Relaxed structures from a DFT study of these cases:
- an O vacancy with added S near the interface of amorphous HfO2 on amorphous InGaZn4O7
- an O vacancy near the interface of amorphous HfO2 on amorphous InGaZn4O7

They can include metastable forms and reference structures, such as a clean host or a free molecule. Learned potentials proposed many of the starting structures, and made any amorphous part.

A periodic cell (Ga11Hf40In11O156SZn44, charge +1, net moment 1 μB), relaxed in r2SCAN:
263
Lattice="11 0 0 0 11 0 0 0 26.5684" pbc="T T T"
O 4.385 8.573 0.191
O 10.953 7.079 0.539
O 2.965 6.433 0.657
O 9.729 9.46 0.828
In 1.46 2.468 0.855
O 6.772 8.928 0.933
Zn 7.352 7.071 1.121
Zn 0.184 10.734 1.051
O 6.19 5.511 1.296
Zn 5.905 1.761 1.443
O 1.28 4.436 1.484
Zn 2.866 8.316 1.505
O 1.87 9.916 1.523
O 5.169 10.95 1.517
In 8.004 10.472 1.572
O 10.861 1.527 2.01
Zn 4.448 5.979 1.977
Zn 3.329 0.023 2.178
O 7.818 1.418 2.247
Zn 10.191 7.899 2.177
O 2.633 1.825 2.475
Zn 5.548 9.107 2.546
O 5.394 3.224 2.554
O 8.905 4.101 2.668
Zn 6.929 4.336 2.695
Ga 9.306 2.336 2.757
O 8.443 7.24 2.773
O 4.256 7.757 2.898
Zn 1.487 5.155 3.223
O 3.467 5.38 3.6
O 0.131 6.502 3.644
O 7.062 9.952 3.577
Zn 0.988 1.817 3.713
In 3.746 3.183 3.74
O 10.268 9.164 3.901
O 4.012 10.557 4.019
In 9.057 5.694 4.111
Zn 5.802 0.209 4.42
O 1.727 3.496 4.433
Zn 8.228 8.687 4.447
O 9.962 1.865 4.497
O 2.202 8.354 4.549
O 7.098 4.882 4.609
Ga 3.607 7.003 4.63
Zn 10.157 10.929 4.719
Ga 0.422 7.952 4.766
O 5.058 2.053 5.033
O 1.282 0.293 5.093
Ga 2.744 10.021 5.169
Zn 6.394 3.362 5.487
O 8.299 7.2 5.661
O 5.048 7.374 5.73
Zn 1.062 4.677 5.894
O 10.064 4.957 5.856
Zn 9.577 3.058 6.094
Zn 6.544 6.151 6.081
O 8.913 10.4 6.11
O 2.393 6.094 6.173
O 6.008 10.831 6.414
Ga 1.214 1.353 6.642
O 0.129 7.961 6.584
O 7.787 2.424 6.727
Zn 4.711 1.328 6.788
Zn 5.313 8.957 6.825
Ga 7.698 0.505 6.937
O 0.472 2.991 6.916
O 5.383 4.498 6.875
O 3.251 9.492 6.901
In 9.492 6.588 7.309
O 2.885 1.15 7.402
Zn 3.747 5.348 7.395
Zn 10.203 9.579 7.381
Zn 2.011 7.704 7.547
O 0.166 0.278 7.725
O 7.648 5.568 7.96
In 6.617 3.699 8.441
O 6.271 8.388 8.445
O 5.263 2.056 8.528
Ga 2.663 10.484 8.487
O 7.734 0.3 8.749
Zn 0.66 3.925 8.69
O 10.752 5.641 8.71
O 3.526 6.918 8.683
O 9.422 8.418 8.775
O 2.616 4.189 8.856
O 1.507 9.089 8.952
Zn 3.335 2.408 9.181
Ga 0.238 0.969 9.444
Zn 5.793 0.536 9.586
In 6.761 6.556 9.58
Zn 4.567 8.364 9.641
O 4.205 10.301 9.612
O 2.046 0.832 9.825
O 10.647 2.648 9.756
In 7.77 9.416 9.85
O 5.391 4.98 10.045
In 3.337 5.604 10.341
Ga 10.275 5.983 10.423
In 10.949 8.996 10.366
O 10.113 10.972 10.445
Zn 8.307 1.421 10.467
O 7.396 3.193 10.453
O 8.456 6.193 10.839
O 4.019 2.225 11.049
O 6.377 8.107 10.975
O 6.951 0.084 11.097
O 0.559 7.124 11.157
Zn 5.574 3.404 11.347
O 3.823 7.44 11.439
In 3.327 0.113 11.504
O 9.069 8.944 11.53
Zn 10.707 2.704 11.705
Zn 8.418 4.409 11.691
O 10.454 4.627 11.696
O 1.561 9.959 12.028
O 2.451 4.82 12.082
Zn 2.197 8.149 12.151
O 9.096 1.656 12.372
Zn 2.692 2.795 12.391
Zn 9.475 10.684 12.375
Zn 8.213 7.522 12.507
Ga 5.237 8.106 12.521
O 4.774 9.914 12.552
Zn 0.749 5.762 12.781
O 0.978 1.977 12.907
Zn 6.47 10.897 12.95
O 5.057 3.957 13.195
O 3.64 1.002 13.44
O 6.49 6.967 13.414
O 8.122 4.27 13.61
O 6.62 1.706 13.838
Zn 3.377 4.975 13.804
O 9.545 6.716 13.761
O 1.656 7.352 13.788
Zn 1.037 10.635 13.812
Ga 8.342 2.433 13.914
Zn 6.364 5.085 13.939
O 7.206 9.437 14.047
O 10.108 9.914 14.048
Zn 10.847 8.053 14.346
O 2.838 3.157 14.47
O 4.457 8.216 14.452
Zn 4.046 10.332 14.503
Hf 4.766 2.229 14.625
Hf 0.913 2.504 14.9
S 0.185 4.927 14.869
O 9.738 2.163 15.134
O 2.297 9.706 15.124
O 0.92 0.688 15.525
O 3.098 5.702 15.529
Hf 8.866 5.777 15.51
Hf 6.231 7.849 15.465
Hf 8.522 9.913 15.546
Hf 2.723 7.719 15.642
O 6.753 5.86 15.789
O 4.862 0.64 15.916
O 8.531 7.816 15.921
O 4.966 3.641 16.121
O 0.677 7.821 16.181
O 7.79 0.669 16.298
O 8.198 3.943 16.287
O 6.661 9.419 16.655
O 10.119 9.79 16.73
O 1.63 3.182 16.777
O 4.768 7.357 16.82
Hf 1.217 10.277 16.965
Hf 8.938 2.191 17.073
Hf 3.216 4.426 17.099
O 9.733 5.963 17.361
Hf 6.049 0.127 17.519
Hf 6.529 4.435 17.453
O 2.626 8.81 17.499
Hf 10.288 7.877 17.646
O 1.99 0.698 18.07
O 10.233 0.966 18.179
O 7.27 2.687 18.232
O 10.234 3.471 18.175
O 2.812 6.078 18.266
O 4.776 4.268 18.513
Hf 4.039 7.868 18.548
Hf 0.885 2.249 18.56
O 4.867 9.836 18.711
O 7.484 5.623 18.758
O 8.714 8.549 18.821
O 0.261 9.438 18.774
O 7.558 0.179 18.922
O 5.139 1.476 19.155
O 2.292 3.712 19.21
Hf 9.383 4.999 19.246
O 0.386 6.958 19.367
Hf 9.408 10.504 19.489
O 5.619 7.396 19.836
Hf 4.188 3.17 20.116
Hf 1.809 5.572 20.092
Hf 7.209 1.865 20.26
Hf 7.638 7.706 20.286
O 8.573 3.531 20.407
O 2.879 7.521 20.449
Hf 1.09 8.721 20.443
Hf 4.38 10.904 20.369
O 2.439 10.245 20.455
O 0.629 1.948 20.561
O 10.901 4.664 20.708
O 9.001 1.031 20.779
O 8.945 6.369 20.893
O 3.355 1.564 21.126
O 5.917 3.328 21.088
O 10.926 10.316 21.09
O 3.561 4.944 21.162
O 8.451 9.419 21.183
O 6.151 0.439 21.351
Hf 9.981 2.636 21.598
Hf 4.733 7.345 21.7
Hf 1.61 0.617 21.819
O 4.675 9.42 21.799
O 10.931 7.947 22.09
O 6.7 8.012 22.186
O 1.418 5.95 22.263
Hf 10.205 5.855 22.451
O 5.78 5.834 22.617
O 7.883 2.447 22.669
Hf 9.822 9.812 22.805
Hf 6.432 10.068 22.794
O 10.859 1.116 22.941
Hf 6.582 4.006 22.944
O 1.763 9.637 22.94
O 1.786 3.288 23.003
O 10.311 3.896 23.181
Hf 3.013 4.705 23.152
O 3.543 7.205 23.33
O 8.283 5.451 23.408
Hf 1.502 7.665 23.513
O 8.223 10.832 23.503
O 4.653 3.452 23.615
O 2.357 0.971 23.754
O 8.804 8.235 23.793
Hf 7.103 7.035 24.094
O 5.701 0.524 24.185
Hf 0.579 2.432 24.474
O 10.924 6.651 24.474
O 5.931 8.804 24.523
O 10.838 9.562 24.643
Hf 7.782 1.459 24.661
Hf 4.061 1.867 24.852
O 7.217 3.537 24.946
Zn 9.17 4.094 24.895
O 2.439 5.673 24.861
Hf 1.861 10.396 24.967
O 9.566 2.032 25.087
O 5.583 6.053 25.232
O 2.18 8.39 25.29
Hf 3.923 7.146 25.486
O 2.424 2.86 25.613
Hf 9.839 8.059 25.64
O 0.006 4.048 25.735
O 3.664 10.994 25.747
O 8.176 6.96 25.904
O 0.829 0.82 26.025
Hf 5.538 10.128 26.112
O 7.296 0.295 26.272
O 5.175 2.537 26.34
Zn 5.937 4.359 26.257
Hf 1.098 5.6 26.427

A periodic cell (Ga11Hf40In11O156SZn44, charge +1, net moment 1 μB), relaxed in r2SCAN:
263
Lattice="11 0 0 0 11 0 0 0 26.5684" pbc="T T T"
O 4.364 8.611 0.165
O 10.939 7.098 0.538
O 2.941 6.459 0.669
O 9.714 9.48 0.845
In 1.472 2.475 0.856
O 6.773 8.952 0.899
Zn 7.341 7.093 1.107
Zn 0.168 10.75 1.062
O 6.184 5.531 1.31
Zn 5.92 1.77 1.402
O 1.28 4.44 1.482
Zn 2.849 8.341 1.482
O 5.167 10.963 1.53
O 1.849 9.934 1.561
In 7.994 10.494 1.57
O 10.872 1.536 2.026
Zn 4.437 6 1.954
Zn 3.33 0.029 2.174
Zn 10.19 7.919 2.161
O 7.812 1.413 2.328
O 2.645 1.834 2.474
Zn 5.544 9.12 2.501
O 5.432 3.213 2.564
O 8.93 4.099 2.641
Zn 6.954 4.342 2.668
Ga 9.317 2.334 2.767
O 8.449 7.235 2.76
O 4.256 7.774 2.875
Zn 1.502 5.152 3.215
O 3.479 5.389 3.597
O 0.149 6.498 3.629
O 7.07 9.927 3.562
Zn 1.008 1.819 3.713
In 3.768 3.188 3.72
O 10.281 9.16 3.887
O 4.036 10.558 4.016
In 9.093 5.679 4.081
Zn 5.836 0.24 4.346
O 1.756 3.497 4.436
Zn 8.233 8.643 4.392
O 9.988 1.862 4.506
O 7.141 4.859 4.594
Ga 3.647 7.015 4.593
O 2.227 8.336 4.565
Ga 0.438 7.95 4.739
Zn 10.171 10.923 4.698
O 5.073 2.046 5.016
O 1.306 0.275 5.08
Ga 2.774 10.011 5.162
Zn 6.412 3.344 5.438
O 8.327 7.178 5.634
O 5.09 7.353 5.689
O 10.103 4.939 5.827
Zn 1.097 4.667 5.897
Zn 6.582 6.127 6.048
Zn 9.61 3.052 6.087
O 8.961 10.399 6.117
O 2.428 6.075 6.231
O 6.063 10.835 6.357
Ga 1.242 1.333 6.624
O 0.149 7.935 6.553
O 7.816 2.408 6.722
Zn 5.428 8.974 6.67
Zn 4.732 1.285 6.751
Ga 7.735 0.493 6.921
O 0.506 2.97 6.914
O 5.417 4.486 6.855
O 3.333 9.469 6.88
In 9.536 6.559 7.267
O 2.914 1.118 7.382
Zn 3.776 5.29 7.421
Zn 10.254 9.554 7.351
Zn 2.056 7.658 7.513
O 0.219 0.248 7.716
O 7.72 5.488 7.917
O 6.429 8.332 8.264
In 6.662 3.624 8.373
O 5.298 1.998 8.493
Ga 2.714 10.446 8.458
O 7.749 0.262 8.742
Zn 0.725 3.881 8.687
O 10.783 5.579 8.671
O 9.478 8.366 8.742
O 3.589 6.879 8.766
O 2.684 4.139 8.862
O 1.558 9.038 8.878
Zn 3.387 2.345 9.173
Zn 4.702 8.356 9.349
Ga 0.321 0.924 9.435
In 6.799 6.462 9.496
Zn 5.826 0.525 9.615
O 4.272 10.241 9.578
O 2.124 0.774 9.819
O 10.75 2.599 9.779
In 7.783 9.338 9.758
O 5.442 4.898 10.012
In 0.009 8.931 10.303
Zn 8.329 1.351 10.408
O 7.432 3.11 10.369
In 3.399 5.513 10.39
Ga 10.307 5.926 10.376
O 10.173 10.886 10.372
O 8.477 6.142 10.806
O 6.173 8.027 10.753
O 4.134 2.095 11.027
O 0.578 7.068 11.105
O 6.985 10.973 11.119
Zn 5.638 3.342 11.322
O 9.02 8.879 11.466
In 3.438 10.994 11.505
Zn 8.465 4.298 11.574
Zn 10.809 2.65 11.73
O 10.473 4.571 11.661
O 3.787 6.992 11.908
O 1.655 9.841 11.878
O 2.404 4.626 12.051
Zn 2.209 8.047 12.128
Zn 9.455 10.652 12.211
O 9.132 1.637 12.275
Zn 2.792 2.666 12.355
Ga 5.268 7.962 12.409
Zn 8.341 7.404 12.474
O 4.809 9.727 12.607
Zn 0.753 5.663 12.768
O 1.056 1.8 12.908
Zn 6.479 10.742 12.988
O 5.136 3.957 13.138
O 6.588 7.096 13.355
O 3.733 0.893 13.456
O 8.15 4.172 13.476
Zn 1.113 10.742 13.618
Zn 3.481 4.988 13.7
O 1.478 7.277 13.73
O 6.602 1.591 13.801
Ga 8.283 2.371 13.797
Zn 6.454 5.14 13.779
O 9.544 6.739 13.833
O 10.234 10.01 13.852
Zn 10.767 8.149 14.34
O 2.975 3.101 14.393
O 7.266 9.616 14.448
Zn 4.091 10.234 14.619
Hf 4.847 2.185 14.691
S 0.062 4.626 14.753
O 4.51 8.201 14.797
Hf 1.19 2.453 14.922
O 2.207 9.698 14.915
O 9.334 1.638 15.14
Hf 8.822 10.563 15.346
O 3.067 5.706 15.438
O 6.9 5.827 15.54
Hf 2.583 7.685 15.452
O 0.867 0.692 15.557
Hf 8.941 5.784 15.577
Hf 6.41 7.87 15.585
O 4.787 0.635 16.004
O 4.996 3.681 16.088
O 8.51 7.758 16.139
O 0.63 7.909 16.18
O 8.199 3.96 16.308
O 7.565 0.568 16.582
O 10.092 9.846 16.612
O 1.713 3.235 16.747
Hf 1.276 10.208 16.897
Hf 3.279 4.564 17.144
O 5.281 6.596 17.106
O 5.947 9.1 17.093
Hf 8.718 2.23 17.218
O 2.862 8.784 17.225
Hf 6.463 4.707 17.407
O 9.902 5.95 17.357
Hf 10.155 7.95 17.604
Hf 5.861 0.062 17.695
O 1.913 0.689 18.024
O 10.102 0.995 18.207
O 10.186 3.466 18.174
O 7.194 2.856 18.347
O 2.869 6.199 18.277
Hf 4.368 7.902 18.295
Hf 0.841 2.266 18.527
O 4.785 4.256 18.521
O 7.578 5.789 18.725
O 0.302 9.447 18.664
O 8.722 8.658 18.909
O 4.678 9.886 18.971
O 7.427 0.22 19.064
O 5.059 1.484 19.226
O 2.254 3.785 19.16
Hf 9.418 5.053 19.256
O 0.328 6.981 19.387
Hf 9.332 10.605 19.539
O 5.614 7.429 19.868
Hf 4.128 3.21 20.119
Hf 1.805 5.672 20.078
Hf 7.145 1.948 20.341
Hf 7.618 7.733 20.321
O 8.55 3.625 20.447
Hf 1.051 8.768 20.403
O 0.583 1.984 20.519
O 2.801 7.581 20.526
O 2.358 10.329 20.539
Hf 4.314 10.963 20.565
O 10.893 4.692 20.729
O 8.956 1.122 20.816
O 8.935 6.415 20.919
O 5.843 3.399 21.114
O 10.836 10.338 21.056
O 3.279 1.661 21.195
O 3.506 4.973 21.173
O 8.314 9.513 21.286
O 6.108 0.518 21.467
Hf 9.965 2.721 21.593
Hf 4.657 7.394 21.698
Hf 1.54 0.696 21.848
O 4.657 9.45 21.918
O 10.906 7.993 22.084
O 6.667 7.993 22.192
O 1.377 5.973 22.291
Hf 10.179 5.899 22.47
O 5.689 5.871 22.646
O 7.809 2.501 22.678
Hf 9.825 9.855 22.839
Hf 6.527 10.047 22.767
O 10.797 1.157 22.946
O 1.698 3.285 22.981
Hf 6.512 4.061 22.967
O 1.652 9.708 22.98
Hf 2.932 4.7 23.149
O 10.257 3.943 23.204
O 8.231 5.487 23.411
O 3.51 7.267 23.363
Hf 1.478 7.711 23.495
O 4.59 3.479 23.631
O 8.24 10.88 23.576
O 2.324 1.001 23.779
O 8.781 8.268 23.797
Hf 7.067 7.061 24.11
O 5.69 0.567 24.243
Hf 0.513 2.469 24.498
O 10.905 6.696 24.469
O 5.988 8.865 24.528
Hf 7.729 1.51 24.668
O 10.78 9.626 24.697
Hf 4.033 1.884 24.856
Zn 9.111 4.148 24.908
O 2.416 5.681 24.87
O 7.161 3.584 24.967
Hf 1.821 10.428 24.988
O 9.517 2.088 25.111
O 5.555 6.103 25.263
O 2.126 8.417 25.3
Hf 3.878 7.168 25.486
O 2.372 2.902 25.598
Hf 9.818 8.08 25.64
O 10.953 4.097 25.741
O 3.628 0.023 25.775
O 8.17 6.957 25.904
O 0.792 0.854 26.048
Hf 5.525 10.175 26.084
O 7.249 0.399 26.334
Zn 5.886 4.393 26.267
O 5.097 2.59 26.368
Hf 1.074 5.612 26.426

A periodic cell (Ga11Hf40In11O156SZn44, charge +2), relaxed in r2SCAN:
263
Lattice="11 0 0 0 11 0 0 0 26.5684" pbc="T T T"
O 4.37 8.609 0.155
O 10.932 7.1 0.542
O 2.936 6.46 0.674
In 1.453 2.483 0.859
O 6.749 8.941 0.928
O 9.703 9.478 0.852
Zn 7.337 7.092 1.121
Zn 0.152 10.754 1.059
O 6.183 5.527 1.315
Zn 5.934 1.766 1.407
O 1.269 4.446 1.481
Zn 2.851 8.342 1.484
O 1.86 9.946 1.493
O 5.175 10.963 1.52
In 7.988 10.482 1.593
O 10.86 1.535 2.025
Zn 4.43 6 1.963
Zn 3.328 0.037 2.151
Zn 10.178 7.915 2.168
O 7.8 1.417 2.319
O 2.64 1.835 2.466
O 5.418 3.217 2.545
Zn 5.525 9.126 2.538
O 8.916 4.101 2.644
Zn 6.947 4.339 2.682
Ga 9.307 2.335 2.772
O 8.434 7.239 2.765
O 4.243 7.77 2.876
Zn 1.49 5.156 3.215
O 3.475 5.381 3.594
O 0.138 6.504 3.623
O 7.064 9.932 3.57
Zn 0.999 1.82 3.712
In 3.755 3.19 3.722
O 10.275 9.164 3.884
O 4.036 10.547 3.99
In 9.084 5.686 4.086
Zn 5.827 0.246 4.355
O 1.743 3.5 4.427
Zn 8.238 8.675 4.439
O 9.979 1.861 4.507
O 2.219 8.341 4.549
O 7.127 4.855 4.591
Ga 3.628 7.003 4.612
Ga 0.433 7.953 4.737
Zn 10.176 10.924 4.709
O 5.067 2.052 5.004
O 1.307 0.278 5.072
Ga 2.775 10.012 5.151
Zn 6.415 3.34 5.459
O 8.314 7.173 5.634
O 5.09 7.356 5.678
O 10.098 4.942 5.823
Zn 1.092 4.672 5.895
Zn 9.609 3.055 6.094
Zn 6.571 6.126 6.054
O 8.942 10.372 6.101
O 2.434 6.082 6.211
O 6.054 10.84 6.352
O 0.144 7.933 6.549
Ga 1.237 1.338 6.62
Zn 4.728 1.293 6.75
O 7.813 2.404 6.716
Zn 5.418 8.974 6.673
Ga 7.733 0.487 6.916
O 0.508 2.98 6.909
O 5.413 4.492 6.853
O 3.332 9.471 6.868
In 9.53 6.561 7.269
O 2.909 1.118 7.371
Zn 3.769 5.293 7.426
Zn 10.256 9.555 7.355
Zn 2.049 7.662 7.514
O 0.183 0.271 7.699
O 7.713 5.489 7.912
O 6.422 8.333 8.259
In 6.654 3.63 8.382
O 5.29 2.004 8.489
Ga 2.717 10.45 8.451
O 7.745 0.264 8.735
Zn 0.722 3.884 8.689
O 10.787 5.587 8.664
O 9.473 8.368 8.74
O 3.575 6.886 8.76
O 2.682 4.146 8.856
O 1.537 9.057 8.857
Zn 3.379 2.35 9.173
Ga 0.313 0.929 9.425
Zn 4.698 8.356 9.35
In 6.797 6.468 9.493
Zn 5.824 0.53 9.612
O 4.269 10.243 9.574
O 2.118 0.778 9.806
O 10.752 2.605 9.783
In 7.782 9.345 9.755
O 5.437 4.904 10.006
In 0.006 8.939 10.304
Zn 8.332 1.357 10.405
O 7.428 3.114 10.369
In 3.392 5.518 10.389
Ga 10.307 5.935 10.369
O 10.166 10.893 10.364
O 8.475 6.148 10.8
O 6.178 8.037 10.75
O 4.128 2.099 11.025
O 0.576 7.074 11.104
O 6.985 10.981 11.113
Zn 5.634 3.346 11.321
In 3.432 0.001 11.5
O 9.021 8.889 11.465
Zn 8.467 4.302 11.571
O 10.471 4.575 11.647
Zn 10.817 2.654 11.736
O 3.784 7.01 11.891
O 1.651 9.848 11.875
O 2.402 4.634 12.054
Zn 2.199 8.05 12.119
Zn 9.457 10.662 12.209
O 9.135 1.646 12.274
Zn 2.796 2.674 12.361
Ga 5.264 7.974 12.401
Zn 8.329 7.411 12.458
O 4.806 9.739 12.605
Zn 0.732 5.652 12.778
O 1.064 1.803 12.92
Zn 6.479 10.753 12.982
O 5.131 3.961 13.135
O 6.579 7.104 13.352
O 3.735 0.902 13.456
O 8.14 4.183 13.472
Zn 1.113 10.771 13.615
Zn 3.474 4.995 13.703
O 1.474 7.28 13.723
O 6.606 1.597 13.802
Ga 8.287 2.383 13.792
Zn 6.445 5.147 13.773
O 9.533 6.766 13.82
O 10.239 10.027 13.853
Zn 10.765 8.164 14.323
O 2.985 3.113 14.4
O 7.263 9.62 14.445
Zn 4.09 10.241 14.609
Hf 4.853 2.193 14.693
S 0.074 4.639 14.761
O 4.508 8.213 14.798
Hf 1.195 2.485 14.934
O 2.2 9.716 14.91
O 9.325 1.646 15.142
Hf 8.818 10.574 15.338
O 3.091 5.722 15.447
Hf 2.578 7.693 15.437
O 6.911 5.83 15.529
O 0.862 0.722 15.583
Hf 8.955 5.771 15.555
Hf 6.421 7.872 15.567
O 4.788 0.638 16.002
O 5.015 3.69 16.094
O 8.518 7.758 16.127
O 0.625 7.929 16.172
O 8.204 3.968 16.318
O 7.564 0.573 16.585
O 10.078 9.86 16.617
O 1.764 3.207 16.779
Hf 1.267 10.209 16.886
Hf 3.298 4.569 17.144
O 5.303 6.588 17.105
O 5.946 9.096 17.085
Hf 8.728 2.232 17.21
O 2.86 8.779 17.217
Hf 6.474 4.718 17.406
O 9.886 5.95 17.356
Hf 10.146 7.951 17.587
Hf 5.861 0.059 17.685
O 1.914 0.669 18.046
O 10.102 1 18.222
O 10.202 3.468 18.175
O 7.205 2.856 18.346
O 2.887 6.198 18.297
Hf 4.384 7.91 18.269
Hf 0.854 2.262 18.531
O 4.799 4.254 18.527
O 0.295 9.439 18.657
O 7.588 5.806 18.758
O 8.723 8.645 18.916
O 4.682 9.884 18.968
O 7.427 0.21 19.061
O 5.064 1.483 19.229
O 2.261 3.78 19.188
Hf 9.437 5.051 19.261
O 0.323 6.961 19.388
Hf 9.329 10.597 19.535
O 5.601 7.418 19.863
Hf 4.13 3.206 20.117
Hf 1.814 5.671 20.081
Hf 7.148 1.942 20.316
Hf 7.615 7.69 20.3
O 8.555 3.615 20.449
Hf 1.046 8.76 20.39
O 0.585 1.974 20.528
O 2.78 7.574 20.566
O 2.363 10.316 20.552
Hf 4.32 10.956 20.565
O 10.898 4.685 20.74
O 8.947 1.11 20.825
O 8.933 6.395 20.953
O 5.851 3.382 21.122
O 10.836 10.329 21.056
O 3.284 1.653 21.2
O 3.528 4.984 21.184
O 8.308 9.501 21.295
O 6.117 0.511 21.465
Hf 9.965 2.708 21.591
Hf 4.658 7.376 21.69
Hf 1.544 0.688 21.85
O 4.671 9.433 21.912
O 10.922 7.983 22.081
O 6.674 7.967 22.18
O 1.38 5.953 22.307
Hf 10.199 5.892 22.477
O 7.834 2.499 22.709
O 5.719 5.858 22.653
Hf 6.559 10.018 22.727
Hf 9.839 9.834 22.835
O 10.803 1.15 22.959
O 1.714 3.275 22.988
Hf 6.505 4.04 22.961
O 1.643 9.712 22.999
O 10.28 3.928 23.206
Hf 2.942 4.703 23.153
O 3.524 7.24 23.37
O 8.248 5.445 23.47
Hf 1.496 7.707 23.487
O 4.596 3.473 23.637
O 8.252 10.856 23.585
O 2.336 0.995 23.788
O 8.803 8.229 23.78
Hf 7.071 7.057 24.108
O 5.701 0.583 24.251
Hf 0.529 2.464 24.497
O 10.926 6.695 24.478
O 6.019 8.869 24.517
Hf 7.719 1.472 24.667
O 10.774 9.628 24.711
Hf 4.031 1.872 24.846
Zn 9.106 4.111 24.883
O 2.428 5.661 24.883
O 7.148 3.552 24.987
Hf 1.819 10.421 25.005
O 9.508 2.112 25.123
O 5.564 6.098 25.27
O 2.136 8.408 25.295
Hf 3.875 7.15 25.493
O 2.388 2.889 25.611
Hf 9.823 8.078 25.642
O 10.961 4.088 25.737
O 3.638 0.023 25.776
O 8.15 6.99 25.919
O 0.779 0.862 26.041
Hf 5.53 10.168 26.069
O 7.264 0.366 26.336
Zn 5.893 4.399 26.273
O 5.128 2.594 26.372
Hf 1.068 5.615 26.425
